Relaxed structures: amorphous Sn29In28Al25Ga18 oxide

A learned potential made each cell by melting and quenching, and DFT then relaxed it at 0 K.

A cell of the glass, with its volume free (Al10Ga7In11O64Sn11), relaxed in r2SCAN+rVV10:
103
Lattice="10.8477 0 0 0 10.8477 0 0 0 10.8477" pbc="T T T"
O 5.633 8.701 0.133
O 2.757 9.121 0.063
O 9.002 6.223 0.153
Sn 7.402 7.544 0.238
In 0.356 2.891 0.294
O 6.066 2.155 0.712
O 10.424 9.362 0.794
O 3.93 6.797 0.971
Ga 1.194 8.431 1.024
Al 4.121 8.579 1.005
O 9.822 1.275 1.42
Ga 5.002 0.879 1.644
O 7.571 4.048 1.561
O 10.251 4.125 1.633
In 7.88 1.906 1.767
O 7.625 8.644 1.881
O 1.489 2.927 2.143
O 4.092 4.285 2.134
Ga 9.109 5.453 2.132
O 1.536 10.117 2.236
O 1.947 7.495 2.435
O 6.58 0.358 2.511
O 4.543 9.363 2.515
Ga 3.277 6.061 2.603
Sn 10.493 10.63 2.602
Al 6.317 9.52 2.708
Al 3.065 2.973 2.813
Sn 6.06 4.729 2.781
O 7.478 6.277 2.757
O 3.859 1.41 2.943
O 10.134 7.018 2.87
Sn 10.601 3.045 3.37
O 4.912 6.228 3.6
O 8.771 2.099 3.652
Sn 8.503 7.869 3.742
O 9.252 9.712 3.819
O 9.331 4.639 3.894
Al 0.835 7.091 3.867
In 2.706 9.894 3.884
O 0.383 1.161 3.969
O 2.006 5.681 3.977
O 6.083 3.165 4.143
O 6.686 8.86 4.335
O 2.97 3.286 4.558
O 1.064 8.697 4.69
Ga 7.689 2.537 5.031
In 4.444 2.022 5.223
O 0.411 3.66 5.241
In 5.301 7.459 5.23
Al 1.96 4.529 5.296
O 3.662 8.696 5.311
O 5.196 0.154 5.481
O 0.098 6.597 5.512
O 8.191 6.805 5.509
O 2.748 0.343 5.671
Sn 9.534 5.144 5.801
Ga 6.795 10.166 5.837
In 0.849 1.249 6.008
O 7.641 0.994 6.063
O 7.87 3.973 6.141
Al 4.013 10.034 6.451
Sn 0.519 8.359 6.621
O 5.01 6.135 6.744
O 8.265 9.416 6.681
O 10.789 10.306 6.7
O 2.504 5.035 6.882
O 5.661 8.938 6.946
O 9.912 2.016 7.125
O 4.583 3.043 7.074
In 6.197 4.463 7.334
Sn 9.025 0.272 7.447
O 10.311 4.81 7.614
In 8.126 7.53 7.557
O 2.149 7.599 7.625
O 1.449 2.369 7.67
Al 3.505 6.366 7.667
O 10.158 7.615 8.061
O 3.76 10.118 8.239
Al 10.666 3.185 8.271
Sn 2.903 3.564 8.292
O 7.601 5.689 8.325
O 6.384 0.25 8.651
Sn 5.553 9.299 8.989
O 1.165 9.686 9.034
O 6.558 3.29 9.051
O 3.899 5.158 9.064
O 4.119 7.572 9.123
In 10.769 5.996 9.339
Al 2.274 8.303 9.307
O 7.394 8.401 9.287
O 9.081 0.054 9.375
O 1.166 4.113 9.484
O 3.626 2.246 9.594
Sn 5.568 1.717 9.663
In 2.668 0.317 9.752
O 9.585 3.308 9.757
In 7.857 4.488 10.131
Ga 10.645 10.431 10.1
Al 4.577 6.219 10.291
O 1.262 7.187 10.343
O 0.914 1.068 10.421
O 4.523 0.208 10.832
O 6.233 5.907 10.797

A cell of the glass, with its volume free (Al9Ga7In10O61Sn11), relaxed in r2SCAN+rVV10:
98
Lattice="10.6572 0 0 0 10.6572 0 0 0 10.6572" pbc="T T T"
O 4.136 5.115 0
Sn 3.152 1.735 0.073
Al 0.524 3.193 0.322
O 5.05 2.319 0.584
Al 3.285 6.521 0.778
O 7.528 7.93 0.834
O 2.451 0.082 0.949
Sn 6.671 0.898 0.874
O 4.096 8.149 0.886
Ga 0.335 10.648 1.023
O 1.886 2.715 1.405
In 8.437 5.036 1.401
O 1.69 6.248 1.486
O 10.032 3.771 1.66
O 6.383 4.83 1.74
O 9.833 6.617 1.711
In 5.833 7.444 1.955
O 9.452 9.753 1.983
O 5.173 0.227 2.129
Sn 3.531 9.568 2.241
Ga 8.783 8.076 2.306
O 7.822 1.273 2.429
O 4.142 6.199 2.552
O 0.381 0.993 2.67
Al 1.997 1.855 3.048
O 3.62 2.669 3.147
Sn 0.817 6.888 3.136
In 4.797 4.344 3.213
O 7.453 7.101 3.206
O 2.065 8.459 3.237
Sn 9.259 0.407 3.516
O 2.866 0.293 3.607
Ga 4.834 1.379 3.577
O 4.927 8.692 3.572
In 10.318 3.675 3.693
O 6.086 2.779 3.77
O 10.006 7.946 3.939
O 8.436 4.637 4.094
O 0.784 5.356 4.379
O 1.318 2.711 4.489
O 9.187 2.083 4.749
Ga 7.577 3.044 4.727
Al 7.567 6.123 4.653
In 4.131 7.017 4.663
O 8.027 9.839 4.699
O 5.912 5.464 4.793
O 3.527 4.95 5.145
In 1.909 9.667 5.098
O 10.533 10.292 5.105
O 5.023 0.718 5.247
Al 9.302 8.733 5.388
In 6.108 9.624 5.474
Ga 1.827 4.398 5.713
O 8.21 7.274 5.77
O 2.561 7.804 5.799
O 5.41 7.844 6.131
In 0.339 1.471 6.301
O 2.312 0.611 6.393
O 6.922 3.31 6.426
Sn 5.177 4.504 6.545
O 0.629 3.439 6.801
O 3.746 3.128 6.987
Sn 4.095 1.167 7.052
O 9.673 8.649 7.092
O 6.626 5.742 7.417
O 1.532 5.556 7.477
O 5.629 10.543 7.459
O 9.239 5.417 7.636
O 4.163 5.947 7.683
Ga 8.601 7.172 7.653
Al 5.628 7.219 7.779
Sn 2.592 7.432 7.823
O 1.587 9.081 7.949
O 10.244 0.69 8.042
Al 10.6 4.4 8.129
Sn 7.697 4.15 8.2
O 9.296 3.008 8.489
O 7.062 8.03 8.497
O 4.365 8.221 8.622
O 5.727 3.622 8.665
Sn 10.482 9.469 8.75
In 2.904 4.662 8.927
O 3.832 0.695 9.112
Ga 4.994 9.869 9.072
Al 9.166 1.402 9.402
O 9.405 7.658 9.426
O 2.078 2.903 9.548
O 8.774 10.242 9.701
O 2.333 6.696 9.76
O 0.268 4.672 9.898
Al 7.766 8.794 9.954
O 7.624 4.959 10.11
O 7.617 2.024 10.219
O 6.269 9.921 10.389
In 0.333 6.811 10.519
O 10.501 1.534 10.629
Sn 5.851 4.063 10.592
O 0.577 9.113 10.643

A cell of the glass, with its volume free (Al10Ga7In11O64Sn11), relaxed in r2SCAN+rVV10:
103
Lattice="10.858 0 0 0 10.858 0 0 0 10.858" pbc="T T T"
In 7.26 0.26 0.016
O 0.293 6.166 0.119
O 6.851 3.983 0.271
O 2.575 10.509 0.27
O 8.753 7.338 0.435
In 4.118 1.028 0.513
O 9.112 10.348 0.504
In 4.908 4.771 0.679
In 0.317 2.51 0.767
O 3.298 6.2 0.809
O 4.016 2.993 1.297
Sn 6.845 7.628 1.259
O 9.098 1.986 1.366
Al 8.283 3.6 1.398
O 5.895 0.523 1.492
O 4.936 8.669 1.722
O 0.488 0.572 1.825
O 2.11 8.183 1.812
Al 9.631 0.377 1.891
In 10.083 6.621 1.936
O 9.709 4.49 2.157
Sn 1.945 10.165 2.187
O 5.585 6.188 2.341
Ga 3.854 7.22 2.307
O 7.329 9.292 2.421
O 1.353 3.069 2.52
O 3.429 0.607 2.598
Al 5.69 10.012 2.587
O 7.199 3.606 2.842
O 8.154 6.943 2.96
O 10.427 8.507 2.963
Sn 3.357 2.672 3.208
O 9.193 0.004 3.509
O 0.642 6.074 3.46
Ga 8.726 8.849 3.621
Sn 0.171 4.158 3.682
O 3.605 4.559 3.706
In 6.86 5.596 3.876
O 3.44 7.195 4.149
O 4.996 2.052 4.173
O 2.015 9.81 4.166
Al 6.565 2.753 4.278
O 5.342 9.924 4.299
In 1.081 7.988 4.385
Ga 9.298 1.246 4.845
O 2.425 1.767 4.93
O 9.815 3.042 4.86
Ga 2.775 5.492 5.031
In 3.652 0.081 5.051
O 7.473 1.449 5.058
O 1.337 4.244 5.349
O 6.907 4.165 5.348
O 6.368 7.162 5.39
O 8.47 9.001 5.445
Ga 4.573 7.446 5.673
In 6.75 10.484 5.712
O 9.156 6.22 5.908
O 1.672 6.758 6.047
Al 1.899 2.822 6.194
O 9.781 0.359 6.343
In 8.724 4.204 6.427
O 4.144 5.728 6.391
O 3.721 8.914 6.405
O 0.205 8.653 6.477
O 5.042 0.535 6.679
Al 9.515 9.529 6.901
Sn 10.759 6.659 7.143
Sn 7.498 7.176 7.065
O 3.104 3.38 7.364
O 7.229 9.454 7.436
O 0.906 2.247 7.481
Sn 2.238 8.535 7.649
Al 4.42 4.505 7.651
O 8.656 2.751 7.86
O 5.775 3.381 7.949
O 7.554 5.354 7.985
O 10.46 4.967 8.093
O 5.663 7.547 8.109
O 9.171 7.794 8.107
In 10.09 1.325 8.2
O 1.875 10.327 8.281
Sn 5.184 1.509 8.369
O 9.615 10.197 8.621
O 1.199 7.147 8.65
Ga 6.004 9.257 8.796
Ga 2.023 2.695 8.914
Sn 7.508 3.731 9.237
O 4.258 5.172 9.253
O 6.915 1.731 9.522
O 3.597 1.948 9.531
Al 4.734 6.819 9.453
O 3.41 8.011 9.463
O 5.15 10.679 9.527
Al 10.687 4.86 9.836
O 0.557 1.244 9.916
Al 1.314 10.495 9.913
Sn 9.318 8.797 10.04
O 1.213 3.786 10.161
O 7.177 9.062 10.249
O 9.266 3.966 10.447
O 0.498 8.98 10.481
O 5.938 6.614 10.679
Sn 1.876 7.373 10.728

A cell of the glass, with its volume free (Al9Ga6In11O61Sn11), relaxed in r2SCAN+rVV10:
98
Lattice="10.6506 0 0 0 10.6506 0 0 0 10.6506" pbc="T T T"
O 3.718 7.601 0.348
O 1.232 1.226 0.43
O 9.35 7.517 0.5
Ga 4.928 9.22 0.491
O 9.337 1.908 0.573
O 2.542 3.856 0.592
Ga 1.08 5.027 0.66
O 6.114 0.048 0.839
O 3.677 1.419 0.943
O 6.419 8.178 0.878
O 6.448 2.809 0.976
O 9.876 4.984 1.149
In 5.927 6.244 1.311
O 9.975 9.972 1.28
Al 5.356 1.486 1.431
Sn 7.798 9.742 1.381
Al 2.293 2.388 1.54
In 8.443 3.444 1.665
Al 10.152 1.019 2.013
Ga 9.073 6.546 2.049
O 1.73 6.105 2.079
Sn 2.976 7.688 2.223
O 7.569 5.426 2.299
O 4.072 9.448 2.264
O 0.589 2.508 2.375
O 8.357 0.726 2.654
O 4.58 6.634 2.781
O 8.281 8.49 2.884
O 5.51 1.457 3.171
In 10.407 8.888 3.216
O 2.893 2.986 3.281
O 0.262 0.275 3.513
O 1.716 8.285 3.625
O 8.159 3.02 3.695
O 9.882 6.766 3.669
Al 1.258 2.835 3.939
In 1.131 6.168 4.142
Sn 4.749 10.122 4.094
Al 7.544 1.329 4.279
O 5.528 4.505 4.336
Sn 4.575 2.728 4.455
O 0.405 4.245 4.533
O 6.702 10.281 4.48
In 7.643 4.781 4.601
O 3.426 0.816 4.686
Sn 4.947 6.463 4.752
O 3.016 5.749 4.923
O 6.98 6.723 5.005
O 4.53 8.428 5.047
In 7.811 8.63 5.1
Al 10.57 0.339 5.235
O 9.888 9.176 5.32
O 8.931 1.011 5.545
O 0.976 2.004 5.525
O 6.301 2.121 5.562
O 0.858 6.545 6.312
O 3.919 2.756 6.406
Sn 0.085 3.736 6.435
O 8.845 4.476 6.4
O 1.188 10.377 6.408
Sn 2.694 1.067 6.627
O 4.704 6.269 6.71
Sn 2.716 6.005 6.93
In 0.558 8.483 6.9
O 4.394 0.105 7.077
Al 5.561 2.442 7.212
O 1.825 4.167 7.234
O 7.697 9.263 7.16
In 8.502 0.46 7.553
O 6.384 4.136 7.63
O 9.73 2.553 7.769
Al 8.132 3.542 7.764
O 2.698 8.095 7.843
Ga 4.283 9.214 8.001
O 7.154 1.932 8.159
In 5.711 6.088 8.437
O 10.012 7.999 8.481
O 2.096 1.532 8.609
O 5.657 8.226 8.68
Al 7.451 8.428 8.699
O 7.723 6.688 8.768
O 10.146 0.22 8.889
O 4.696 2.625 8.911
O 3.33 5.718 8.856
In 2.786 3.636 9.143
O 8.278 4.047 9.506
Sn 10.594 2.041 9.646
O 0.529 3.922 9.625
In 9.502 5.983 9.628
Ga 2.405 7.453 9.656
O 4.055 10.028 9.714
Sn 6.336 3.38 9.753
O 8.115 9.551 9.935
O 0.948 6.402 10.028
Ga 2.555 0.316 10.145
Sn 10.2 9.159 10.09
O 1.574 9.202 10.205
O 5.598 5.15 10.302

A cell of the glass, with its volume free (Al9Ga7In10O61Sn11), relaxed in r2SCAN+rVV10:
98
Lattice="10.7011 0 0 0 10.7011 0 0 0 10.7011" pbc="T T T"
O 3.951 0.764 0.086
O 9.224 0.763 0.101
Sn 8.774 6.596 0.07
Ga 3.842 6.555 0.24
O 6.289 2.425 0.341
O 6.707 10.345 0.284
In 10.63 2.29 0.51
Ga 4.76 3.557 0.5
O 5.104 5.349 0.976
Ga 0.749 7.523 1.096
O 4.844 8.045 1.211
O 7.949 5.173 1.348
In 8.854 9.936 1.3
O 10.358 6.077 1.361
O 2.42 6.807 1.491
O 8.23 8.011 1.535
O 0.191 9.156 1.735
O 1.376 1.396 1.837
O 3.86 3.124 2.013
In 3.525 1.074 2.137
Al 6.395 5.275 2.191
In 7.075 1.978 2.279
O 10.248 3.398 2.259
Al 9.455 4.972 2.352
O 3.338 9.791 2.716
O 8.301 0.457 2.917
Al 4.638 8.601 2.899
O 6.426 3.77 3.075
O 6.217 6.598 3.334
In 1.328 9.813 3.315
O 5.476 1.157 3.439
In 2.579 6.149 3.502
Sn 1.067 2.57 3.557
In 7.893 7.807 3.591
O 6.136 9.212 3.637
O 8.846 5.765 3.786
O 0.16 0.753 4.045
O 2.872 1.857 4.125
O 1.399 4.542 4.075
O 1.225 7.701 4.071
In 4.641 3.069 4.158
O 3.979 7.675 4.334
O 8.708 2.729 4.42
O 4.095 5.041 4.498
Al 5.915 10.616 4.636
Sn 9.055 0.79 4.842
O 9.01 9.122 4.828
Sn 5.37 6.443 5.221
Sn 8.559 4.463 5.331
O 1.896 10.04 5.356
O 7.274 0.503 5.671
O 0.856 2.614 5.712
O 6.867 5.305 5.89
Sn 1.746 8.151 5.945
O 10.269 5.383 6.008
O 4.996 0.011 6.148
O 5.585 2.811 6.109
Ga 1.266 0.863 6.231
Sn 1.372 4.517 6.207
O 6.693 7.917 6.331
O 2.304 6.336 6.555
O 10.065 0.619 6.695
Sn 8.678 8.484 6.687
Al 6.166 1.29 6.944
O 0.127 8.41 7.093
O 8.719 3.89 7.237
O 4.767 5.907 7.216
O 2.841 3.754 7.41
O 3.202 8.515 7.392
Al 3.996 10.115 7.444
O 2.616 0.577 7.548
O 8.801 6.761 7.616
Sn 4.8 3.703 7.772
Al 9.777 5.254 7.843
In 6.769 6.303 7.984
Al 3.444 6.839 8.065
O 0.699 4.737 8.179
O 7.464 1.503 8.278
O 5.017 1.735 8.338
O 8.838 9.521 8.439
Sn 9.347 0.807 8.668
O 6.414 4.37 8.793
Ga 10.68 8.967 8.845
O 5.156 9.981 8.821
Ga 8.002 3.422 8.89
Al 2.15 4.298 9.116
O 0.56 10.672 9.242
O 9.651 2.666 9.336
O 4.641 7.337 9.394
In 2.416 1.152 9.497
O 8.965 5.113 9.489
O 2.596 6.038 9.475
O 3.886 3.815 9.633
O 7.245 7.424 9.756
Ga 5.691 0.925 9.931
O 1.548 2.907 10.068
O 10.511 7.706 10.133
Sn 5.81 8.723 10.276

A cell of the glass, with its volume free (Al10Ga7In11O64Sn11), relaxed in r2SCAN+rVV10:
103
Lattice="10.8553 0 0 0 10.8553 0 0 0 10.8553" pbc="T T T"
O 9.823 6.812 0.048
O 10.582 0.916 0.089
In 7.912 6.114 0.098
O 5.412 8.887 0.069
O 9.695 4.204 0.444
O 5.01 1.118 0.475
O 7.799 10.587 0.64
Al 5.72 4.036 0.75
O 7.236 2.935 0.822
Al 0.095 5.625 0.808
O 6.116 5.731 0.939
O 3.809 7.079 0.905
O 7.378 7.969 1.115
Ga 6.713 1.156 1.234
O 1.229 7.139 1.197
Al 5.568 7.446 1.218
O 2.471 0.056 1.381
In 3.317 1.921 1.555
Ga 8.916 3.16 1.795
O 4.472 3.659 1.94
In 0.481 0.313 2.11
O 10.382 9.298 2.064
In 8.39 9.231 2.448
O 10.536 5.715 2.561
Al 3.367 7.189 2.591
O 10.138 2.107 2.737
O 2.055 2.933 2.785
O 8.073 4.468 2.811
Sn 0.342 7.655 2.898
O 6.843 1.577 3.016
O 5.093 7.521 2.972
O 2.326 8.474 3.149
Al 3.402 3.986 3.44
O 2.934 5.741 3.462
O 6.767 9.848 3.482
O 9.037 7.512 3.769
Ga 9.018 5.605 3.925
In 6.775 3.511 4.152
In 0.508 3.07 4.259
O 0.903 10.651 4.255
Ga 7.396 0.485 4.483
O 4.789 3.504 4.472
O 9.094 10.435 4.643
In 5.795 8.467 4.655
O 0.745 7.409 4.859
O 10.186 4.69 5.03
Sn 2.189 9.258 5.02
O 4.234 9.815 4.953
O 8.082 2.192 5.137
O 2.354 3.869 5.053
O 7.367 5.319 5.252
Sn 2.227 5.893 5.427
Al 10.402 0.24 5.723
In 9.266 8.447 5.661
O 0.508 1.765 5.934
O 3.055 7.635 6.037
O 6.412 0.505 6.22
O 3.684 1.544 6.171
Ga 4.112 3.447 6.218
O 7.231 8.574 6.182
O 4.012 5.338 6.412
O 0.086 9.504 6.491
Al 10.111 5.153 6.782
O 2.487 10.201 6.85
Sn 4.58 10.657 6.798
O 1.021 5.28 6.856
Ga 1.997 1.478 6.99
O 9.291 6.801 6.969
Sn 7.722 1.897 7.072
O 6.011 3.274 7.148
O 9.269 0.604 7.195
O 8.804 3.855 7.221
Sn 7.039 5.056 7.262
Ga 4.216 6.961 7.456
O 6.069 6.695 7.707
O 4.954 8.848 7.68
O 2.914 3.109 7.892
Al 6.719 8.455 7.913
Sn 1.166 9.481 8.293
O 1.293 0.639 8.566
In 1.66 4.652 8.693
O 10.251 5.329 8.688
O 0.983 7.472 8.665
O 4.385 0.503 8.754
O 3.325 6.217 8.893
Sn 9.83 7.328 8.941
O 7.165 10 8.906
O 0.231 2.968 9.042
O 8.061 2.026 9.126
O 10.185 9.334 9.208
Sn 4.203 2.37 9.304
Sn 9.241 3.685 9.334
O 7.61 4.891 9.28
In 9.048 0.182 9.379
O 7.798 7.74 9.365
O 2.49 9.099 9.826
Al 0.944 1.668 9.948
O 5.089 3.873 9.999
Sn 2.355 7.124 10.366
O 2.543 2.228 10.464
Al 7.113 9.17 10.51
O 1.5 5.213 10.642
In 3.906 10.263 10.68
